Relaxed structures from a DFT study of gaseous NbO2Cl; name: chlorodioxoniobium

They can include metastable forms and fragments. An ion may have rearranged or come apart. Learned potentials proposed many of the starting structures.

The neutral form of NbO2Cl (1 Cl, 1 Nb and 2 O atoms, singlet), relaxed in ωB97X-D3(BJ):
4
pbc="F F F"
Nb -0.216 -0.278 -0.167
O -0.512 0.89 -1.36
O -1.288 0.018 1.114
Cl 2.016 -0.63 0.413

The cation of NbO2Cl (1 Cl, 1 Nb and 2 O atoms, charge +1, doublet), relaxed in ωB97X-D3(BJ):
4
pbc="F F F"
Nb 0.12 0.515 0.175
O -0.499 0.653 -1.356
O -1.363 -0.169 1.019
Cl 1.741 -1 0.162

The anion of NbO2Cl (1 Cl, 1 Nb and 2 O atoms, charge -1, doublet), relaxed in ωB97X-D3(BJ):
4
pbc="F F F"
Nb -0.069 0.285 0.025
O -0.767 0.404 -1.568
O -1.274 0.034 1.259
Cl 2.111 -0.724 0.284
